Relaxed structures from a DFT study of one added water molecule (whole or as two hydroxyls) in amorphous In-Ga-Zn oxide (In:Ga:Zn = 3:1:1)

They can include metastable forms and reference structures, such as a clean host or a free molecule. Learned potentials proposed many of the starting structures, and made any amorphous part.

A periodic cell (Ga14H2In42O99Zn14), relaxed in r2SCAN:
171
Lattice="12.9744 0 0 0 12.9744 0 0 0 12.9744" pbc="T T T"
Ga 12.047 4.337 0.033
O 9.041 6.525 0.11
Ga 10.718 7.346 0.064
O 3.052 7.776 0.113
O 1.571 0.797 0.251
O 10.222 4.07 0.437
O 4.687 0.429 0.514
O 7.935 1.512 0.537
In 3.307 1.943 0.487
In 1.161 6.87 0.492
O 5.139 3.192 0.586
In 10.602 11.485 1.029
In 9.954 2 1.109
O 12.22 2.481 1.086
O 0.39 5.003 1.108
In 0.887 12.009 1.095
O 5.9 7.434 1.291
O 12.42 10.394 1.278
Zn 5.044 5.098 1.363
O 2.472 10.728 1.368
In 6.289 9.571 1.476
O 11.716 7.255 1.606
H 12.944 2.428 1.722
In 6.934 2.873 1.74
Zn 9.049 5.161 1.748
O 6.989 4.965 1.804
Zn 3.835 7.545 1.905
O 9.342 10.335 2.159
O 6.732 11.568 2.211
O 10.212 0.193 2.253
O 3.503 5.654 2.318
O 2.749 2.28 2.439
In 5.243 12.905 2.383
O 1.379 7.671 2.454
O 8.903 3.046 2.703
Zn 12.257 5.67 2.655
In 12.695 8.91 2.67
O 4.374 9.254 2.692
Zn 6.958 6.782 2.92
O 0.428 12.888 3
O 5.872 1.743 3.144
O 8.973 6.619 3.05
In 2.457 4.121 3.249
Ga 3.034 10.466 3.153
In 8.522 12.001 3.242
O 7.083 8.87 3.314
O 3.543 12.303 3.404
Zn 11.602 0.403 3.667
In 9.19 8.809 3.652
In 2.051 0.892 3.896
O 11.108 4.691 3.875
O 0.782 5.17 3.945
O 1.288 10.058 3.896
Zn 1.64 6.851 4.205
O 11.315 8.557 4.163
Zn 5.267 8.677 4.405
O 11.521 11.674 4.63
O 8.451 0.55 4.655
Ga 5.153 2.419 4.667
In 9.204 2.525 4.739
O 4.114 3.952 4.686
O 6.003 6.727 4.655
O 1.406 2.722 4.791
O 8.904 10.632 4.846
O 11.282 1.898 4.897
In 9.787 5.952 4.885
O 3.333 7.471 4.933
Ga 0.299 11.316 4.925
In 12.539 3.735 5.069
O 3.785 10.269 5.144
O 3.808 1.312 5.28
Zn 4.213 12.33 5.37
In 4.35 5.805 5.63
O 8.976 7.796 5.553
O 1.52 12.527 5.58
O 8.576 4.392 5.676
O 6.572 2.519 5.819
In 2.155 9.066 5.847
Zn 7.359 10.536 5.914
O 6.051 11.98 5.854
O 0.791 7.401 6.022
In 11.834 8.281 6.148
O 6.185 9.055 6.309
In 10.242 11.335 6.303
In 7.208 7.235 6.394
O 0.303 10.069 6.381
In 7.399 0.561 6.518
In 2.753 2.835 6.459
O 11.115 6.329 6.507
Ga 7.082 4.047 6.73
O 2.592 5.006 6.824
O 9.237 1.815 7.011
In 11.433 1.422 7.123
O 12.329 3.338 7.068
O 5.942 5.55 7.077
In 4.781 10.315 7.176
O 8.385 11.708 7.336
O 3.762 12.187 7.437
O 11.645 12.383 7.434
Ga 1.97 12.691 7.367
Zn 1.12 6.196 7.525
O 10.827 9.614 7.49
O 1.683 1.49 7.638
O 3.156 9.164 7.655
O 4.348 3.368 7.807
O 8.114 6.657 8.21
In 10.184 6.282 8.338
O 6.389 0.805 8.4
In 12.614 10.612 8.374
O 7.217 3.588 8.521
Ga 3.308 4.809 8.621
O 12.715 5.769 8.828
O 1.379 11.661 8.79
Ga 5.51 2.448 8.987
In 9.158 2.566 9.011
O 2.657 6.642 8.952
O 5.788 10.684 9.043
In 12.304 3.745 9.147
Ga 2.393 8.502 9.141
O 11.248 1.91 9.209
In 6.594 5.704 9.344
O 0.574 8.777 9.25
Zn 10.037 9.366 9.299
In 7.675 11.854 9.299
In 4.737 12.616 9.306
O 1.783 3.842 9.399
O 10.202 4.507 9.429
Zn 2.191 1.901 9.486
O 4.014 1.491 9.707
O 10.712 7.66 9.777
O 8.827 0.499 9.978
O 4.595 5.001 9.976
O 8.423 10.037 10.114
O 11.382 10.873 10.141
In 12.694 7.114 10.404
O 0.948 0.813 10.508
O 5.859 7.453 10.574
O 3.475 8.856 10.603
Ga 1.756 12.151 10.571
O 6.049 2.736 10.807
In 5.812 9.482 10.801
O 3.535 11.82 10.838
In 10.553 12.724 10.915
O 6.386 12.515 10.964
O 8.911 2.875 11.128
O 7.566 5.409 11.123
Ga 1.659 4.235 11.217
In 3.777 6.779 11.18
In 7.394 1.301 11.547
H 9.738 2.352 11.467
O 12.91 3.524 11.485
In 9.505 4.948 11.491
O 1.687 6.019 11.507
Ga 4.932 3.876 11.726
O 1.263 10.887 11.825
O 3.075 3.344 11.926
O 11.461 5.909 11.93
Ga 8.849 9.928 11.943
In 12.322 10.078 11.933
O 10.719 1.498 12.103
In 12.842 1.411 12.187
O 0.081 8.161 12.178
Zn 4.927 12.104 12.208
O 9.313 11.66 12.338
O 5.012 5.603 12.444
O 10.441 9.089 12.423
In 6.934 6.836 12.516
O 7.345 9.074 12.512
In 2.933 9.791 12.5
O 12.073 12.277 12.573
O 5.016 10.206 12.671

A periodic cell (Ga14H2In42O99Zn14), relaxed in HSE06:
171
Lattice="12.9744 0 0 0 12.9744 0 0 0 12.9744" pbc="T T T"
Ga 12.03 4.346 0.009
O 9.011 6.524 0.109
Ga 10.686 7.344 0.069
O 3.045 7.786 0.128
O 1.531 0.821 0.276
O 10.209 4.071 0.415
O 4.614 0.389 0.542
O 7.941 1.546 0.499
In 3.288 1.936 0.493
In 1.162 6.876 0.476
O 5.145 3.163 0.576
In 9.955 1.996 1.093
O 12.197 2.49 1.065
O 0.353 5.037 1.077
In 10.605 11.472 1.059
In 0.876 12.024 1.105
O 5.92 7.437 1.279
O 12.418 10.391 1.293
Zn 5.054 5.066 1.351
O 2.447 10.737 1.371
In 6.287 9.574 1.473
O 11.646 7.27 1.621
H 12.916 2.408 1.696
In 6.941 2.855 1.742
Zn 9.022 5.173 1.738
O 6.977 4.932 1.848
Zn 3.88 7.521 1.887
O 10.211 0.19 2.248
O 9.363 10.336 2.204
O 6.735 11.574 2.213
O 3.52 5.637 2.316
O 2.762 2.272 2.447
In 5.238 12.894 2.384
O 1.29 7.638 2.452
Zn 12.273 5.685 2.648
O 8.912 3.016 2.693
In 12.649 8.9 2.673
O 4.365 9.254 2.679
Zn 6.958 6.788 2.929
O 0.445 12.898 3.003
O 5.874 1.728 3.134
O 8.963 6.614 3.068
Ga 3.022 10.458 3.143
In 2.493 4.106 3.258
O 7.081 8.886 3.303
In 8.518 11.988 3.26
O 3.559 12.281 3.421
Zn 11.608 0.389 3.667
In 9.175 8.807 3.681
In 2.067 0.883 3.903
O 11.138 4.726 3.905
O 0.814 5.128 3.925
O 1.298 10.041 3.908
Zn 1.615 6.838 4.201
O 11.302 8.569 4.191
Zn 5.267 8.714 4.408
O 11.546 11.672 4.647
O 8.463 0.547 4.656
Ga 5.164 2.403 4.662
In 9.214 2.514 4.722
O 4.138 3.945 4.681
O 5.969 6.769 4.652
O 1.429 2.702 4.8
O 11.282 1.902 4.886
In 9.784 5.947 4.895
O 3.3 7.442 4.942
O 8.906 10.635 4.871
Ga 0.318 11.3 4.94
In 12.562 3.712 5.04
O 3.811 10.232 5.163
O 3.819 1.305 5.277
Zn 4.23 12.311 5.379
O 8.934 7.769 5.548
In 4.347 5.799 5.614
O 1.541 12.512 5.581
O 8.584 4.37 5.658
O 6.576 2.506 5.815
In 2.164 9.046 5.851
O 6.071 11.998 5.859
O 0.778 7.398 6.025
Zn 7.37 10.556 5.963
In 11.843 8.286 6.162
O 6.197 9.072 6.345
In 10.254 11.349 6.304
In 7.17 7.239 6.387
O 0.326 10.062 6.394
In 7.413 0.564 6.519
In 2.772 2.828 6.459
O 11.067 6.373 6.542
Ga 7.089 4.035 6.713
O 2.614 4.993 6.824
O 9.243 1.817 7.01
O 12.354 3.34 7.035
O 5.945 5.529 7.035
In 11.43 1.441 7.113
In 4.77 10.291 7.202
O 8.402 11.728 7.354
O 3.775 12.161 7.444
O 11.649 12.406 7.421
Ga 1.989 12.687 7.363
Zn 1.15 6.199 7.528
O 10.85 9.641 7.482
O 1.729 1.482 7.637
O 3.142 9.157 7.668
O 4.355 3.361 7.811
O 8.049 6.679 8.211
In 10.097 6.316 8.335
O 6.402 0.804 8.399
In 12.624 10.63 8.37
O 7.231 3.592 8.505
Ga 3.314 4.801 8.623
O 1.376 11.675 8.786
O 12.761 5.777 8.853
O 2.673 6.643 8.948
Ga 5.518 2.444 8.98
In 9.175 2.583 8.992
In 12.287 3.79 9.099
O 5.79 10.681 9.064
O 11.254 1.98 9.168
Ga 2.384 8.49 9.154
In 6.578 5.688 9.342
O 0.571 8.783 9.253
Zn 10.066 9.407 9.298
In 7.675 11.867 9.307
In 4.748 12.62 9.296
O 1.806 3.84 9.405
O 10.184 4.546 9.407
Zn 2.205 1.9 9.49
O 4.034 1.485 9.703
O 10.694 7.675 9.742
O 8.846 0.49 9.993
O 4.604 5.008 9.968
O 8.467 10.086 10.117
O 11.412 10.883 10.156
In 12.646 7.141 10.386
O 0.975 0.808 10.528
O 5.841 7.461 10.591
O 3.462 8.844 10.622
Ga 1.762 12.14 10.568
O 6.061 2.756 10.793
In 5.746 9.479 10.806
O 3.544 11.823 10.815
O 6.39 12.549 10.96
In 10.521 12.676 10.972
O 8.938 2.879 11.096
O 7.582 5.446 11.099
Ga 1.66 4.232 11.215
In 3.776 6.767 11.191
H 9.749 2.351 11.437
In 7.406 1.326 11.518
O 12.911 3.532 11.484
In 9.498 4.949 11.481
O 1.734 6.005 11.53
Ga 4.924 3.859 11.73
O 1.271 10.879 11.821
O 3.074 3.329 11.93
O 11.426 5.924 11.914
Ga 8.843 9.922 11.942
In 12.33 10.077 11.954
O 10.722 1.477 12.088
In 12.834 1.415 12.168
O 0.079 8.152 12.161
Zn 4.93 12.123 12.19
O 5.023 5.589 12.437
O 10.437 9.081 12.408
O 9.311 11.637 12.387
In 6.927 6.855 12.491
O 7.327 9.088 12.498
In 2.926 9.791 12.523
O 12.068 12.26 12.593
O 5 10.217 12.671

A periodic cell (Ga14H2In42O99Zn14), relaxed in r2SCAN:
171
Lattice="12.9744 0 0 0 12.9744 0 0 0 12.9744" pbc="T T T"
O 9.036 6.721 0.008
O 2.946 7.827 0.096
O 1.446 0.857 0.336
O 11.755 2.425 0.507
In 1.041 6.873 0.459
O 4.472 0.365 0.619
In 3.248 1.995 0.551
O 10.057 4.264 0.581
O 7.904 1.555 0.673
O 5.067 3.228 0.675
In 10.425 11.746 0.799
O 0.252 4.984 1.018
O 12.323 10.689 1.125
In 0.97 12.071 1.23
In 9.793 2.227 1.273
Zn 4.998 5.195 1.337
O 5.823 7.483 1.256
O 2.441 10.696 1.417
O 11.67 7.329 1.536
In 6.242 9.633 1.462
Zn 8.988 5.496 1.627
O 6.962 5.074 1.748
H 12.353 2.498 1.843
In 6.865 2.976 1.812
Zn 3.742 7.608 1.902
O 10.262 0.33 2.233
O 9.473 10.486 2.18
O 3.425 5.703 2.27
O 6.751 11.607 2.269
O 1.288 7.756 2.365
In 5.27 12.944 2.427
O 2.555 2.311 2.473
H 0.753 2.356 2.513
In 12.621 9.053 2.503
Zn 12.197 5.677 2.578
O 4.357 9.278 2.711
O 12.782 2.464 2.771
O 8.735 3.066 2.896
Zn 6.884 6.862 2.914
O 8.911 6.737 3.069
O 5.774 1.817 3.174
Ga 3.034 10.491 3.211
O 0.507 12.723 3.203
In 2.494 4.173 3.325
O 7.074 8.931 3.281
In 8.586 12.061 3.271
O 3.555 12.329 3.448
Zn 11.654 0.544 3.64
In 9.182 8.892 3.61
O 11.073 4.757 3.836
O 0.765 5.183 3.898
O 1.254 10.064 3.868
In 2.099 0.907 4.035
Zn 1.556 6.91 4.091
O 11.308 8.752 4.062
Zn 5.271 8.735 4.417
O 8.382 0.538 4.735
O 4.159 4.024 4.692
O 5.986 6.794 4.676
Ga 5.163 2.468 4.753
In 9.05 2.54 4.884
O 1.468 2.758 4.909
In 12.502 3.647 4.902
In 9.738 5.949 4.857
O 3.261 7.468 4.864
O 8.942 10.663 4.873
Ga 0.322 11.396 4.862
O 11.561 11.979 4.91
O 11.146 1.936 4.968
O 3.76 10.276 5.161
O 3.839 1.337 5.36
Zn 4.201 12.338 5.429
O 9.019 7.835 5.543
In 4.327 5.879 5.664
O 1.584 12.507 5.658
O 6.645 2.564 5.826
O 8.554 4.474 5.794
In 2.127 9.05 5.825
O 0.704 7.419 5.907
Zn 7.372 10.564 5.902
In 11.734 8.289 6.02
O 6.017 11.962 5.953
O 6.196 9.084 6.309
O 0.301 10.087 6.327
In 7.236 7.272 6.4
In 10.237 11.358 6.403
O 11.124 6.321 6.468
In 7.368 0.552 6.612
In 2.738 2.854 6.561
Ga 7.038 4.094 6.806
O 2.591 5.103 6.894
O 12.362 3.341 7.019
In 11.385 1.458 7.066
O 9.215 1.839 7.108
O 5.923 5.617 7.108
Zn 0.867 6.007 7.206
In 4.792 10.326 7.221
O 8.368 11.691 7.371
Ga 1.979 12.677 7.442
O 10.843 9.583 7.454
O 3.767 12.183 7.527
O 3.213 9.052 7.603
O 1.682 1.471 7.713
O 4.39 3.371 7.734
O 11.454 12.451 7.809
O 8.12 6.698 8.231
In 10.17 6.228 8.293
In 12.731 10.339 8.341
O 6.42 0.88 8.466
O 7.222 3.633 8.587
Ga 3.413 4.81 8.656
O 12.78 5.726 8.755
O 1.345 11.594 8.806
In 9.132 2.549 9.133
Ga 5.555 2.599 9.142
In 12.337 3.727 9.113
Ga 2.551 8.386 9.131
O 5.782 10.708 9.086
O 11.337 1.849 9.242
O 3.128 6.607 9.238
O 0.728 8.599 9.204
Zn 10.029 9.3 9.293
In 4.801 12.709 9.345
O 1.875 3.871 9.393
O 10.226 4.451 9.373
In 6.6 5.752 9.38
In 7.7 11.821 9.357
Zn 2.256 1.937 9.526
O 10.775 7.615 9.693
O 4.07 1.583 9.776
O 8.976 0.406 9.903
O 4.824 4.622 9.93
O 11.476 10.686 10.01
In 10.986 12.798 9.963
O 8.445 10.002 10.095
In 12.716 7.045 10.357
O 0.995 0.793 10.459
O 5.836 7.46 10.6
O 3.494 8.961 10.633
Ga 1.778 12.12 10.552
In 5.741 9.511 10.834
O 3.55 11.883 10.861
O 6.18 2.594 10.99
O 6.436 12.543 10.99
O 9.153 2.719 11.233
Ga 1.663 4.257 11.204
O 7.542 5.39 11.166
O 12.908 3.519 11.339
In 3.767 6.832 11.28
In 9.444 4.804 11.486
O 1.581 6.052 11.486
In 7.689 1.193 11.622
Ga 4.999 3.8 11.757
O 11.384 5.84 11.837
Ga 8.749 10.04 11.95
In 12.245 10.159 11.903
O 1.191 10.979 11.887
O 3.052 3.358 11.961
O 11.658 12.62 12.035
In 12.855 1.406 12.068
O 12.813 8.149 12.164
Zn 4.986 12.213 12.224
O 4.977 5.58 12.401
O 10.37 9.239 12.394
O 8.913 11.791 12.402
In 6.933 6.888 12.504
O 7.261 9.118 12.489
In 2.917 9.874 12.514
O 4.976 10.298 12.714
Ga 11.918 4.29 12.911
Ga 10.761 7.439 12.88

A periodic cell (Ga14H2In42O99Zn14), relaxed in HSE06:
171
Lattice="12.9744 0 0 0 12.9744 0 0 0 12.9744" pbc="T T T"
O 8.986 6.725 0.04
O 2.946 7.822 0.108
O 1.431 0.85 0.36
In 1.035 6.887 0.445
O 11.752 2.439 0.506
O 4.461 0.357 0.622
O 7.925 1.59 0.631
In 3.241 1.983 0.557
O 10.037 4.26 0.557
O 5.071 3.204 0.66
In 10.423 11.74 0.815
O 0.217 5.021 1.002
O 12.319 10.692 1.117
O 5.849 7.486 1.243
In 0.967 12.067 1.25
In 9.803 2.221 1.27
Zn 5.004 5.155 1.326
O 2.433 10.699 1.42
O 11.617 7.352 1.53
In 6.245 9.635 1.453
Zn 8.949 5.479 1.63
H 12.365 2.506 1.846
In 6.869 2.95 1.808
O 6.94 5.036 1.806
Zn 3.806 7.581 1.878
O 10.263 0.323 2.231
O 9.503 10.486 2.22
O 3.451 5.689 2.287
O 6.752 11.611 2.268
O 1.2 7.732 2.366
In 5.261 12.929 2.418
O 2.558 2.309 2.476
H 0.759 2.35 2.516
In 12.571 9.049 2.5
Zn 12.208 5.701 2.583
O 4.357 9.275 2.7
O 12.792 2.464 2.765
O 8.743 3.033 2.886
Zn 6.891 6.864 2.921
O 8.912 6.725 3.083
O 5.776 1.797 3.161
Ga 3.03 10.477 3.209
O 0.52 12.725 3.212
In 2.51 4.164 3.327
O 7.08 8.942 3.262
In 8.581 12.04 3.288
O 3.566 12.313 3.453
In 9.172 8.886 3.635
Zn 11.649 0.522 3.653
O 11.104 4.791 3.871
O 0.793 5.159 3.9
O 1.258 10.056 3.87
In 2.11 0.903 4.039
Zn 1.542 6.907 4.089
O 11.299 8.74 4.083
Zn 5.281 8.764 4.416
O 8.386 0.529 4.737
Ga 5.17 2.455 4.74
O 4.167 4.013 4.689
O 5.959 6.826 4.672
In 9.054 2.526 4.87
O 1.477 2.742 4.917
In 12.515 3.634 4.896
In 9.734 5.949 4.87
O 3.237 7.447 4.879
O 8.945 10.662 4.897
Ga 0.346 11.387 4.875
O 11.586 11.962 4.927
O 11.144 1.936 4.968
O 3.774 10.252 5.164
O 3.847 1.331 5.348
Zn 4.207 12.323 5.434
O 8.974 7.816 5.539
In 4.325 5.87 5.643
O 1.608 12.501 5.659
O 6.64 2.552 5.819
O 8.553 4.453 5.766
In 2.143 9.035 5.834
O 0.701 7.418 5.924
In 11.754 8.29 6.031
Zn 7.388 10.573 5.953
O 6.024 11.964 5.971
O 6.203 9.095 6.334
O 0.34 10.086 6.341
In 7.203 7.272 6.394
In 10.249 11.368 6.41
O 11.082 6.36 6.497
In 7.373 0.55 6.613
In 2.756 2.847 6.556
Ga 7.042 4.085 6.787
O 2.609 5.094 6.895
O 12.356 3.339 7.013
In 11.365 1.477 7.068
O 9.209 1.849 7.104
O 5.92 5.601 7.068
Zn 0.898 6.013 7.23
In 4.797 10.319 7.238
O 10.879 9.606 7.441
O 8.384 11.71 7.389
Ga 1.995 12.677 7.442
O 3.775 12.164 7.535
O 3.215 9.059 7.617
O 1.723 1.469 7.711
O 4.389 3.365 7.741
O 11.431 12.485 7.808
O 8.075 6.693 8.219
In 10.113 6.249 8.296
In 12.762 10.333 8.344
O 6.425 0.878 8.458
O 7.219 3.637 8.568
Ga 3.411 4.805 8.657
O 12.824 5.716 8.787
O 1.335 11.622 8.81
Ga 5.558 2.592 9.124
In 9.132 2.561 9.111
In 12.31 3.744 9.1
Ga 2.553 8.381 9.138
O 5.788 10.706 9.105
O 11.329 1.869 9.236
O 3.122 6.608 9.244
O 0.733 8.592 9.191
Zn 10.071 9.329 9.288
In 4.812 12.711 9.337
O 1.894 3.868 9.406
O 10.217 4.471 9.352
In 6.582 5.743 9.372
In 7.708 11.83 9.373
Zn 2.271 1.938 9.529
O 10.783 7.623 9.657
O 4.087 1.575 9.767
O 8.979 0.412 9.913
O 4.819 4.644 9.925
O 11.517 10.704 10.008
In 10.985 12.811 9.959
O 8.489 10.031 10.082
In 12.699 7.057 10.353
O 1.024 0.806 10.494
O 5.809 7.467 10.602
Ga 1.782 12.124 10.559
O 3.475 8.953 10.652
In 5.694 9.51 10.838
O 3.558 11.887 10.838
O 6.173 2.625 10.969
O 6.444 12.572 10.989
O 7.567 5.45 11.132
O 9.122 2.746 11.186
Ga 1.654 4.253 11.204
O 12.896 3.529 11.34
In 3.754 6.821 11.284
In 9.429 4.801 11.476
O 1.599 6.04 11.503
In 7.669 1.239 11.592
Ga 4.973 3.794 11.75
O 11.344 5.862 11.836
Ga 8.758 10.025 11.933
In 12.254 10.149 11.903
O 1.198 10.973 11.885
O 3.039 3.346 11.974
O 11.648 12.65 12.018
In 12.858 1.41 12.081
O 12.868 8.162 12.136
Zn 4.977 12.216 12.21
O 4.976 5.573 12.394
O 10.379 9.207 12.357
O 8.934 11.752 12.428
In 6.92 6.913 12.474
O 7.246 9.135 12.461
In 2.902 9.86 12.532
O 4.958 10.297 12.714
Ga 11.9 4.301 12.902
Ga 10.703 7.423 12.896
